Relaxed crystal structures

ThMg15 (P-6m2), relaxed in r2SCAN:
{"group": "P-6m2", "cell": {"a": 6.532, "c": 10.341}, "sites": [["Th", "1a", 0, 0, 0], ["Mg", "1b", 0, 0, 0.5], ["Mg", "2h", "1/3", "2/3", 0.238], ["Mg", "3j", 0.5072, 0.4928, 0], ["Mg", "3k", 0.4975, 0.5025, 0.5], ["Mg", "6n", 0.8323, 0.1677, 0.2573]]}

ThMg15 (P-6m2), relaxed in BEEF-vdW:
{"group": "P-6m2", "cell": {"a": 6.578, "c": 10.393}, "sites": [["Th", "1a", 0, 0, 0], ["Mg", "1b", 0, 0, 0.5], ["Mg", "2h", "1/3", "2/3", 0.2383], ["Mg", "3j", 0.5066, 0.4934, 0], ["Mg", "3k", 0.4969, 0.5031, 0.5], ["Mg", "6n", 0.8317, 0.1683, 0.257]]}
